Relaxed structures from a DFT study of Ga on Ge's site at the Lomer edge dislocation in Ge (Fd-3m)

They can include metastable forms and reference structures, such as a clean host or a free molecule. Learned potentials proposed many of the starting structures, and made any amorphous part.

The defect in the dipole's cell (GaGe559, charge -1), relaxed in r2SCAN:
560
Lattice="19.962 -20.1924 -2.0262 19.9653 20.1924 1.9898 0 0 16.0607" pbc="T T T"
Ge 30.608 -4.76 -0.051
Ge 33.403 -0.559 -0.052
Ge 20.046 -18.036 -0.019
Ge 22.151 -16.591 -0.021
Ge 18.169 -16.549 -0.017
Ge 20.49 -12.27 -0.019
Ge 24.502 -12.269 -0.024
Ge 16.586 -12.212 -0.014
Ge 12.657 -12.088 -0.012
Ge 10.644 -10.764 -0.01
Ge 14.661 -10.765 -0.014
Ge 18.558 -10.793 -0.016
Ge 22.499 -10.819 -0.022
Ge 26.569 -10.843 -0.027
Ge 8.646 -6.773 -0.008
Ge 12.642 -6.772 -0.012
Ge 16.519 -6.608 -0.014
Ge 20.396 -6.49 -0.02
Ge 24.434 -6.445 -0.025
Ge 28.574 -6.298 -0.017
Ge 32.643 -6.299 -0.019
Ge 10.643 -5.475 -0.01
Ge 6.782 -5.265 -0.008
Ge 14.506 -5.265 -0.012
Ge 18.355 -5.057 -0.018
Ge 22.336 -5.032 -0.022
Ge 26.407 -4.95 -0.034
Ge 34.808 -4.951 -0.042
Ge 9.398 -1.311 -0.009
Ge 11.891 -1.311 -0.01
Ge 5.635 -0.822 -0.004
Ge 15.652 -0.82 -0.016
Ge 1.604 -0.745 -0.002
Ge 19.686 -0.745 -0.018
Ge 23.727 -0.692 -0.023
Ge 37.491 -0.691 -0.038
Ge 27.815 -0.561 -0.044
Ge 19.68 -19.444 1.989
Ge 22.334 -15.157 1.987
Ge 18.355 -15.132 1.99
Ge 20.393 -13.698 1.988
Ge 24.423 -13.737 1.983
Ge 16.516 -13.583 1.994
Ge 10.644 -9.428 1.998
Ge 14.662 -9.424 1.994
Ge 18.56 -9.398 1.992
Ge 22.502 -9.366 1.985
Ge 26.571 -9.343 1.984
Ge 30.608 -9.331 1.98
Ge 8.631 -8.104 2
Ge 12.656 -8.103 1.996
Ge 16.586 -7.979 1.993
Ge 20.488 -7.918 1.989
Ge 24.502 -7.916 1.982
Ge 28.578 -7.826 1.978
Ge 10.644 -4.173 1.998
Ge 6.869 -3.903 2
Ge 14.421 -3.903 1.996
Ge 18.173 -3.639 1.99
Ge 22.157 -3.598 1.986
Ge 26.275 -3.493 1.977
Ge 34.943 -3.493 1.97
Ge 30.609 -3.26 1.974
Ge 8.872 -2.599 1.998
Ge 12.417 -2.6 1.997
Ge 5.19 -2.219 2.003
Ge 16.098 -2.218 1.992
Ge 20.05 -2.154 1.989
Ge 24.074 -2.111 1.985
Ge 37.142 -2.11 1.969
Ge 28.245 -1.967 1.973
Ge 32.972 -1.967 1.965
Ge 8.274 1.972 2.001
Ge 13.015 1.972 1.994
Ge 4.105 2.113 2.005
Ge 17.186 2.114 1.99
Ge 21.207 2.156 1.987
Ge 25.154 2.22 1.985
Ge 36.064 2.221 1.973
Ge 28.838 2.598 1.974
Ge 32.38 2.596 1.975
Ge 10.644 3.241 1.998
Ge 6.302 3.497 2.001
Ge 14.986 3.497 1.994
Ge 19.101 3.602 1.99
Ge 23.083 3.643 1.988
Ge 26.834 3.903 1.981
Ge 34.382 3.903 1.977
Ge 30.61 4.173 1.979
Ge 8.621 7.832 1.999
Ge 12.67 7.832 1.996
Ge 16.752 7.923 1.993
Ge 20.765 7.922 1.988
Ge 24.667 7.98 1.983
Ge 28.597 8.103 1.981
Ge 10.645 9.342 1.996
Ge 14.683 9.349 1.994
Ge 18.754 9.372 1.991
Ge 22.694 9.4 1.985
Ge 26.592 9.425 1.983
Ge 24.735 13.584 1.984
Ge 16.821 13.747 1.992
Ge 20.858 13.703 1.989
Ge 22.898 15.135 1.986
Ge 18.917 15.16 1.988
Ge 20.045 -18.036 3.997
Ge 22.15 -16.591 3.994
Ge 18.168 -16.55 3.997
Ge 20.489 -12.27 3.996
Ge 24.5 -12.271 3.992
Ge 16.586 -12.212 4.001
Ge 12.657 -12.088 4.003
Ge 10.644 -10.764 4.005
Ge 14.661 -10.765 4.002
Ge 18.558 -10.793 3.999
Ge 22.498 -10.819 3.993
Ge 26.567 -10.848 3.99
Ge 8.646 -6.773 4.007
Ge 12.642 -6.772 4.003
Ge 16.519 -6.608 4.001
Ge 20.396 -6.49 3.996
Ge 24.43 -6.45 3.991
Ge 28.56 -6.307 3.987
Ge 32.658 -6.307 3.985
Ge 10.643 -5.475 4.005
Ge 6.782 -5.265 4.008
Ge 14.507 -5.265 4.003
Ge 18.355 -5.057 3.998
Ge 22.336 -5.033 3.994
Ge 26.402 -4.953 3.988
Ge 34.814 -4.953 3.98
Ge 30.608 -4.769 3.99
Ge 9.398 -1.311 4.006
Ge 11.891 -1.311 4.005
Ge 5.634 -0.822 4.011
Ge 15.653 -0.821 3.999
Ge 1.602 -0.746 4.013
Ge 19.687 -0.746 3.997
Ge 23.729 -0.694 3.993
Ge 37.489 -0.693 3.978
Ge 27.832 -0.558 3.985
Ge 33.386 -0.558 3.977
Ge 7.864 0.555 4.008
Ge 13.424 0.556 4.002
Ge 3.759 0.694 4.013
Ge 17.529 0.696 3.998
Ge 21.571 0.748 3.994
Ge 25.605 0.823 3.992
Ge 35.614 0.824 3.98
Ge 29.362 1.312 3.985
Ge 31.855 1.312 3.985
Ge 10.645 4.778 4.006
Ge 6.435 4.96 4.009
Ge 14.855 4.959 4.002
Ge 18.92 5.036 3.997
Ge 22.899 5.059 3.995
Ge 26.748 5.265 3.989
Ge 34.47 5.265 3.984
Ge 30.61 5.474 3.986
Ge 8.593 6.311 4.006
Ge 12.696 6.311 4.003
Ge 16.828 6.455 4
Ge 20.86 6.494 3.997
Ge 24.736 6.609 3.991
Ge 28.612 6.772 3.989
Ge 32.606 6.774 3.985
Ge 14.684 10.849 4.005
Ge 18.752 10.825 3.999
Ge 22.694 10.795 3.993
Ge 26.592 10.766 3.991
Ge 24.667 12.213 3.991
Ge 16.751 12.276 3.998
Ge 20.764 12.274 3.995
Ge 12.675 12.366 4.001
Ge 19.097 16.595 3.997
Ge 23.081 16.553 3.995
Ge 21.203 18.038 3.995
Ge 19.68 -19.444 6.005
Ge 22.332 -15.158 6.002
Ge 18.354 -15.132 6.005
Ge 20.392 -13.698 6.003
Ge 24.422 -13.739 5.999
Ge 16.516 -13.583 6.009
Ge 10.644 -9.428 6.013
Ge 14.662 -9.425 6.009
Ge 18.56 -9.398 6.007
Ge 22.501 -9.367 6.001
Ge 26.571 -9.343 5.997
Ge 30.608 -9.333 5.995
Ge 8.631 -8.104 6.015
Ge 12.656 -8.103 6.011
Ge 16.587 -7.979 6.009
Ge 20.488 -7.918 6.004
Ge 24.501 -7.917 5.999
Ge 28.582 -7.823 5.996
Ge 10.644 -4.173 6.013
Ge 6.869 -3.903 6.015
Ge 14.421 -3.903 6.011
Ge 18.173 -3.639 6.005
Ge 22.157 -3.599 6.002
Ge 26.273 -3.494 5.998
Ge 34.946 -3.494 5.991
Ge 30.61 -3.242 5.995
Ge 8.871 -2.598 6.013
Ge 12.417 -2.6 6.013
Ge 5.19 -2.219 6.018
Ge 16.098 -2.218 6.007
Ge 20.05 -2.154 6.005
Ge 24.072 -2.11 6.002
Ge 37.144 -2.109 5.987
Ge 28.242 -1.967 5.998
Ge 32.975 -1.967 5.991
Ge 8.274 1.972 6.016
Ge 13.016 1.972 6.01
Ge 4.104 2.113 6.02
Ge 17.186 2.113 6.005
Ge 21.208 2.156 6.002
Ge 25.158 2.218 6.001
Ge 36.06 2.22 5.989
Ge 28.838 2.6 5.995
Ge 32.381 2.598 5.995
Ge 10.643 3.241 6.013
Ge 6.301 3.496 6.016
Ge 14.987 3.496 6.01
Ge 19.102 3.601 6.005
Ge 23.084 3.642 6.003
Ge 26.835 3.904 5.997
Ge 34.382 3.905 5.993
Ge 30.61 4.174 5.995
Ge 8.62 7.829 6.015
Ge 12.671 7.829 6.012
Ge 16.753 7.92 6.009
Ge 20.765 7.922 6.003
Ge 24.667 7.981 5.999
Ge 28.597 8.103 5.997
Ge 10.645 9.338 6.012
Ge 14.685 9.344 6.01
Ge 18.754 9.372 6.006
Ge 22.695 9.4 6
Ge 26.592 9.426 5.998
Ge 24.735 13.584 5.999
Ge 16.825 13.742 6.008
Ge 20.858 13.702 6.004
Ge 22.897 15.135 6.002
Ge 18.916 15.16 6.004
Ge 20.046 -18.036 8.013
Ge 22.15 -16.592 8.009
Ge 18.169 -16.549 8.012
Ge 20.489 -12.271 8.012
Ge 24.5 -12.272 8.006
Ge 16.585 -12.212 8.017
Ge 12.657 -12.088 8.019
Ge 10.644 -10.765 8.021
Ge 14.661 -10.765 8.017
Ge 18.558 -10.793 8.015
Ge 22.498 -10.82 8.009
Ge 26.566 -10.848 8.004
Ge 8.646 -6.773 8.023
Ge 12.642 -6.772 8.019
Ge 16.519 -6.608 8.017
Ge 20.396 -6.491 8.011
Ge 24.43 -6.45 8.007
Ge 28.56 -6.307 8.005
Ge 32.657 -6.307 8.002
Ge 10.643 -5.475 8.021
Ge 6.782 -5.265 8.023
Ge 14.507 -5.265 8.018
Ge 18.355 -5.057 8.013
Ge 22.336 -5.033 8.011
Ge 26.402 -4.953 8.008
Ge 34.814 -4.953 8.001
Ge 30.608 -4.769 8.001
Ge 9.398 -1.311 8.021
Ge 11.891 -1.311 8.02
Ge 5.634 -0.822 8.026
Ge 15.653 -0.821 8.015
Ge 1.602 -0.746 8.028
Ge 19.687 -0.746 8.013
Ge 23.729 -0.694 8.011
Ge 37.489 -0.693 7.996
Ge 27.832 -0.558 8.012
Ge 33.386 -0.557 8.004
Ge 7.863 0.555 8.024
Ge 13.424 0.556 8.017
Ge 3.759 0.694 8.028
Ge 17.529 0.695 8.013
Ge 21.571 0.748 8.01
Ge 25.604 0.823 8.009
Ge 35.614 0.824 7.997
Ge 29.362 1.312 8.004
Ge 31.855 1.312 8.004
Ge 10.645 4.777 8.021
Ge 6.435 4.959 8.024
Ge 14.855 4.958 8.017
Ge 18.921 5.035 8.013
Ge 22.899 5.059 8.009
Ge 26.748 5.265 8.005
Ge 34.47 5.265 8.001
Ge 30.61 5.474 8.003
Ge 8.592 6.309 8.022
Ge 12.696 6.309 8.019
Ge 16.829 6.453 8.016
Ge 20.861 6.494 8.011
Ge 24.736 6.609 8.006
Ge 28.612 6.772 8.005
Ge 32.606 6.774 8
Ge 14.684 10.849 8.018
Ge 18.753 10.824 8.014
Ge 22.694 10.795 8.008
Ge 26.592 10.766 8.006
Ge 24.667 12.213 8.007
Ge 16.752 12.275 8.016
Ge 20.764 12.274 8.011
Ge 12.671 12.369 8.019
Ge 19.097 16.594 8.013
Ge 23.081 16.552 8.01
Ge 21.203 18.038 8.01
Ge 19.681 -19.445 10.02
Ge 22.333 -15.157 10.018
Ge 18.354 -15.133 10.021
Ge 20.392 -13.699 10.019
Ge 24.423 -13.737 10.014
Ge 16.515 -13.584 10.024
Ge 10.644 -9.428 10.028
Ge 14.662 -9.425 10.024
Ge 18.56 -9.398 10.022
Ge 22.501 -9.366 10.016
Ge 26.57 -9.344 10.01
Ge 30.608 -9.331 10.009
Ge 8.631 -8.104 10.03
Ge 12.656 -8.103 10.026
Ge 16.586 -7.979 10.024
Ge 20.488 -7.918 10.02
Ge 24.502 -7.916 10.016
Ge 28.578 -7.827 10.014
Ge 10.644 -4.173 10.028
Ge 6.869 -3.903 10.03
Ge 14.421 -3.903 10.026
Ge 18.173 -3.639 10.021
Ge 22.157 -3.598 10.018
Ge 26.275 -3.493 10.018
Ge 34.943 -3.493 10.012
Ge 30.609 -3.259 10.016
Ge 8.871 -2.598 10.029
Ge 12.417 -2.6 10.028
Ge 5.19 -2.219 10.034
Ge 16.098 -2.218 10.023
Ge 20.05 -2.154 10.021
Ge 24.073 -2.111 10.02
Ge 37.142 -2.11 10.004
Ge 28.245 -1.967 10.023
Ge 32.972 -1.967 10.015
Ge 8.274 1.972 10.031
Ge 13.015 1.972 10.025
Ge 4.104 2.113 10.036
Ge 17.186 2.113 10.021
Ge 21.207 2.156 10.018
Ge 25.154 2.219 10.017
Ge 36.064 2.221 10.005
Ge 28.838 2.598 10.015
Ge 32.38 2.597 10.015
Ge 10.643 3.241 10.029
Ge 6.302 3.496 10.032
Ge 14.986 3.496 10.025
Ge 19.101 3.601 10.021
Ge 23.083 3.642 10.017
Ge 26.834 3.903 10.012
Ge 34.382 3.903 10.008
Ge 30.609 4.173 10.011
Ge 8.62 7.829 10.029
Ge 12.671 7.828 10.026
Ge 16.754 7.92 10.022
Ge 20.765 7.922 10.019
Ge 24.667 7.98 10.014
Ge 28.597 8.103 10.012
Ge 10.645 9.337 10.029
Ge 14.686 9.344 10.024
Ge 18.754 9.372 10.022
Ge 22.695 9.4 10.016
Ge 26.592 9.425 10.014
Ge 24.735 13.584 10.014
Ge 16.825 13.742 10.024
Ge 20.858 13.702 10.019
Ge 22.897 15.135 10.017
Ge 18.917 15.16 10.021
Ge 20.046 -18.036 12.028
Ge 18.167 -16.551 12.028
Ge 22.15 -16.591 12.025
Ge 20.489 -12.27 12.027
Ge 24.501 -12.269 12.022
Ge 16.586 -12.212 12.031
Ge 12.657 -12.088 12.033
Ge 10.644 -10.765 12.036
Ge 14.661 -10.765 12.032
Ge 18.558 -10.793 12.03
Ge 22.498 -10.819 12.024
Ge 26.568 -10.844 12.021
Ge 8.646 -6.773 12.037
Ge 12.642 -6.772 12.034
Ge 16.519 -6.608 12.031
Ge 20.396 -6.49 12.026
Ge 24.434 -6.445 12.023
Ge 28.574 -6.299 12.008
Ge 32.643 -6.3 12.005
Ge 10.643 -5.475 12.036
Ge 6.782 -5.265 12.038
Ge 14.506 -5.265 12.034
Ge 18.355 -5.057 12.029
Ge 22.337 -5.032 12.027
Ge 26.408 -4.951 12.03
Ge 34.808 -4.951 12.023
Ge 30.608 -4.761 12.04
Ge 9.398 -1.311 12.036
Ge 11.891 -1.311 12.036
Ge 5.635 -0.822 12.042
Ge 15.653 -0.82 12.03
Ge 1.603 -0.745 12.043
Ge 19.686 -0.745 12.028
Ge 23.728 -0.692 12.027
Ge 37.491 -0.691 12.012
Ge 27.817 -0.561 12.041
Ge 33.402 -0.559 12.032
Ge 7.864 0.556 12.039
Ge 13.424 0.556 12.033
Ge 3.759 0.694 12.043
Ge 17.529 0.696 12.028
Ge 21.571 0.747 12.025
Ge 25.605 0.823 12.02
Ge 35.614 0.825 12.008
Ge 29.36 1.302 12.019
Ge 31.857 1.302 12.019
Ge 10.645 4.778 12.036
Ge 6.435 4.96 12.04
Ge 14.855 4.959 12.032
Ge 18.92 5.036 12.028
Ge 22.899 5.058 12.025
Ge 26.748 5.264 12.021
Ge 34.47 5.264 12.016
Ge 30.61 5.474 12.018
Ge 8.593 6.311 12.038
Ge 12.696 6.31 12.035
Ge 16.828 6.454 12.031
Ge 20.861 6.494 12.027
Ge 24.736 6.609 12.022
Ge 28.612 6.771 12.02
Ge 32.606 6.773 12.016
Ge 14.684 10.848 12.03
Ge 18.753 10.825 12.03
Ge 22.694 10.795 12.023
Ge 26.592 10.766 12.021
Ge 24.667 12.213 12.022
Ge 16.751 12.276 12.033
Ge 20.764 12.274 12.026
Ge 12.676 12.365 12.037
Ge 19.097 16.595 12.03
Ge 23.081 16.553 12.026
Ge 21.204 18.038 12.026
Ge 19.681 -19.445 14.035
Ge 22.334 -15.157 14.032
Ge 18.355 -15.133 14.035
Ge 20.392 -13.698 14.034
Ge 24.423 -13.737 14.029
Ge 16.516 -13.584 14.039
Ge 10.644 -9.428 14.043
Ge 14.662 -9.425 14.04
Ge 18.56 -9.398 14.037
Ge 22.502 -9.366 14.031
Ge 26.576 -9.336 14.028
Ge 30.608 -9.324 14.025
Ge 8.631 -8.104 14.045
Ge 12.656 -8.103 14.041
Ge 16.587 -7.979 14.039
Ge 20.489 -7.918 14.034
Ge 24.503 -7.915 14.029
Ge 28.584 -7.811 14.026
Ge 10.644 -4.173 14.043
Ge 6.87 -3.903 14.045
Ge 14.42 -3.903 14.041
Ge 18.171 -3.638 14.036
Ge 22.154 -3.595 14.032
Ge 26.28 -3.467 14.028
Ge 34.939 -3.467 14.021
Ga 30.613 -3.229 14.025
Ge 8.872 -2.598 14.044
Ge 12.417 -2.6 14.043
Ge 5.191 -2.219 14.049
Ge 16.097 -2.218 14.038
Ge 20.047 -2.154 14.035
Ge 24.071 -2.115 14.033
Ge 37.146 -2.114 14.017
Ge 28.273 -1.979 14.029
Ge 32.947 -1.977 14.02
Ge 8.274 1.972 14.047
Ge 13.015 1.972 14.04
Ge 17.186 2.114 14.036
Ge 21.207 2.156 14.033
Ge 25.156 2.217 14.031
Ge 36.062 2.219 14.02
Ge 28.839 2.597 14.025
Ge 32.379 2.595 14.025
Ge 10.644 3.241 14.044
Ge 6.302 3.497 14.047
Ge 14.986 3.496 14.04
Ge 19.102 3.601 14.036
Ge 23.085 3.64 14.033
Ge 26.835 3.901 14.027
Ge 34.381 3.901 14.023
Ge 30.609 4.172 14.025
Ge 8.621 7.831 14.045
Ge 12.67 7.831 14.042
Ge 16.752 7.922 14.039
Ge 20.765 7.922 14.034
Ge 24.667 7.98 14.029
Ge 28.597 8.103 14.027
Ge 10.645 9.341 14.045
Ge 14.683 9.348 14.041
Ge 18.754 9.372 14.037
Ge 22.695 9.4 14.031
Ge 26.592 9.425 14.029
Ge 24.735 13.584 14.029
Ge 16.821 13.747 14.04
Ge 20.858 13.702 14.035
Ge 22.898 15.135 14.033
Ge 18.917 15.16 14.037
Ge 4.105 2.113 14.051
Ge 13.424 0.556 16.047
Ge 17.529 0.695 16.044
Ge 21.571 0.747 16.04
Ge 25.604 0.823 16.042
Ge 35.615 0.825 16.03
Ge 29.36 1.301 16.031
Ge 31.857 1.301 16.031
Ge 14.855 4.96 16.047
Ge 18.92 5.036 16.043
Ge 22.899 5.059 16.039
Ge 26.748 5.264 16.034
Ge 34.47 5.264 16.03
Ge 30.61 5.475 16.032
Ge 12.696 6.311 16.05
Ge 16.828 6.455 16.046
Ge 20.861 6.494 16.042
Ge 24.736 6.609 16.036
Ge 28.612 6.771 16.035
Ge 32.607 6.773 16.031
Ge 18.752 10.826 16.045
Ge 22.693 10.796 16.038
Ge 26.592 10.766 16.036
Ge 14.678 10.856 16.048
Ge 24.667 12.213 16.037
Ge 16.75 12.277 16.046
Ge 20.764 12.274 16.041
Ge 12.669 12.381 16.049
Ge 19.101 16.597 16.044
Ge 23.083 16.553 16.041
Ge 21.206 18.038 16.041
Ge 7.864 0.556 16.054
Ge 3.76 0.694 16.058
Ge 10.645 4.779 16.051
Ge 6.436 4.96 16.055
Ge 8.593 6.312 16.052
